Relaxed structures from a DFT study of these cases:
- Si in place of one Rh atom in the top plane of the Rh(100) surface
- Si in place of one Rh atom 1.8 Å below the Rh(100) surface
- Si in place of one Rh atom 3.7 Å below the Rh(100) surface

They can include metastable forms, forms that only their symmetry keeps from distorting, and reference structures, such as a clean host or a free molecule. Many lattices were held, and may come from another functional. Learned potentials proposed many of the starting structures, and made any amorphous part.

A slab (47 Rh and 1 Si atoms), relaxed in rev-vdW-DF2 with the first 16 atoms held:
48
Lattice="7.6136 0 0 0 7.6136 0 0 0 23" pbc="T T F"
Rh 1.903 0 5.5
Rh 5.71 0 5.5
Rh 0 1.903 5.5
Rh 3.807 1.903 5.5
Rh 1.903 3.807 5.5
Rh 5.71 3.807 5.5
Rh 0 5.71 5.5
Rh 3.807 5.71 5.5
Rh 0 0 7.403
Rh 3.807 0 7.403
Rh 1.903 1.903 7.403
Rh 5.71 1.903 7.403
Rh 0 3.807 7.403
Rh 3.807 3.807 7.403
Rh 1.903 5.71 7.403
Rh 5.71 5.71 7.403
Rh 1.903 0.004 9.301
Rh 5.71 0.007 9.294
Rh 3.813 1.903 9.294
Rh 7.607 1.903 9.294
Rh 1.903 3.802 9.301
Rh 5.71 3.8 9.294
Rh 3.811 5.71 9.301
Rh 7.609 5.71 9.301
Rh 3.81 0.003 11.217
Rh 7.61 0.003 11.217
Rh 1.903 1.903 11.188
Rh 5.71 1.903 11.243
Rh 3.81 3.804 11.217
Rh 7.61 3.803 11.217
Rh 1.903 5.71 11.213
Rh 5.71 5.71 11.188
Rh 1.903 0.003 13.112
Rh 0.005 1.903 13.136
Rh 3.802 1.903 13.136
Rh 1.903 3.804 13.112
Rh 5.71 3.811 13.136
Rh 3.81 5.71 13.112
Rh 7.611 5.71 13.112
Rh 5.71 7.609 13.136
Si 1.904 5.71 14.792
Rh 1.903 1.904 14.942
Rh 5.71 5.71 14.942
Rh 5.71 1.903 14.962
Rh 0.033 3.839 14.967
Rh 3.774 3.839 14.967
Rh 0.032 7.581 14.967
Rh 3.774 7.581 14.967

A slab (47 Rh and 1 Si atoms), relaxed in rev-vdW-DF2 with the first 16 atoms held:
48
Lattice="7.6136 0 0 0 7.6136 0 0 0 23" pbc="T T F"
Rh 1.903 0 5.5
Rh 5.71 0 5.5
Rh 0 1.903 5.5
Rh 3.807 1.903 5.5
Rh 1.903 3.807 5.5
Rh 5.71 3.807 5.5
Rh 0 5.71 5.5
Rh 3.807 5.71 5.5
Rh 0 0 7.403
Rh 3.807 0 7.403
Rh 1.903 1.903 7.403
Rh 5.71 1.903 7.403
Rh 0 3.807 7.403
Rh 3.807 3.807 7.403
Rh 1.903 5.71 7.403
Rh 5.71 5.71 7.403
Rh 1.903 0.001 9.295
Rh 5.711 0.001 9.295
Rh 0 1.903 9.294
Rh 3.807 1.903 9.288
Rh 1.903 3.806 9.295
Rh 5.711 3.806 9.295
Rh 0 5.71 9.288
Rh 3.807 5.71 9.293
Rh 0 0.016 11.228
Rh 1.888 1.903 11.228
Rh 5.726 1.903 11.228
Rh 0 3.791 11.228
Rh 3.807 3.809 11.206
Rh 1.906 5.71 11.206
Rh 5.708 5.71 11.206
Rh 3.807 7.611 11.206
Rh 1.902 0.001 13.101
Rh 5.712 0.001 13.101
Si 0 1.903 13.14
Rh 3.807 1.903 13.111
Rh 1.902 3.805 13.101
Rh 5.712 3.805 13.101
Rh 0 5.71 13.111
Rh 3.807 5.71 13.122
Rh 0 0.04 14.896
Rh 3.807 0.001 14.941
Rh 1.863 1.903 14.896
Rh 5.751 1.903 14.896
Rh 0 3.766 14.896
Rh 3.807 3.805 14.941
Rh 1.902 5.71 14.941
Rh 5.712 5.71 14.941

A slab (47 Rh and 1 Si atoms), relaxed in rev-vdW-DF2 with the first 16 atoms held:
48
Lattice="7.6136 0 0 0 7.6136 0 0 0 23" pbc="T T F"
Rh 1.903 0 5.5
Rh 5.71 0 5.5
Rh 0 1.903 5.5
Rh 3.807 1.903 5.5
Rh 1.903 3.807 5.5
Rh 5.71 3.807 5.5
Rh 0 5.71 5.5
Rh 3.807 5.71 5.5
Rh 0 0 7.403
Rh 3.807 0 7.403
Rh 1.903 1.903 7.403
Rh 5.71 1.903 7.403
Rh 0 3.807 7.403
Rh 3.807 3.807 7.403
Rh 1.903 5.71 7.403
Rh 5.71 5.71 7.403
Rh 1.901 0 9.29
Rh 5.713 0 9.289
Rh 0 1.916 9.312
Rh 3.807 1.906 9.289
Rh 1.891 3.807 9.312
Rh 5.723 3.807 9.312
Rh 0 5.697 9.312
Rh 3.807 5.708 9.29
Rh 0 0 11.208
Rh 3.807 0 11.216
Rh 1.904 1.903 11.206
Rh 5.709 1.903 11.206
Si 0.001 3.808 11.192
Rh 3.807 3.807 11.208
Rh 1.904 5.711 11.206
Rh 5.71 5.711 11.206
Rh 1.899 0 13.118
Rh 5.714 0 13.118
Rh 0 1.931 13.094
Rh 3.807 1.908 13.118
Rh 1.876 3.807 13.094
Rh 5.738 3.807 13.094
Rh 0 5.683 13.094
Rh 3.807 5.706 13.118
Rh 0 0 14.935
Rh 3.807 0 14.933
Rh 1.903 1.904 14.939
Rh 5.711 1.904 14.939
Rh 0 3.807 14.943
Rh 3.807 3.807 14.935
Rh 1.903 5.709 14.939
Rh 5.711 5.709 14.939
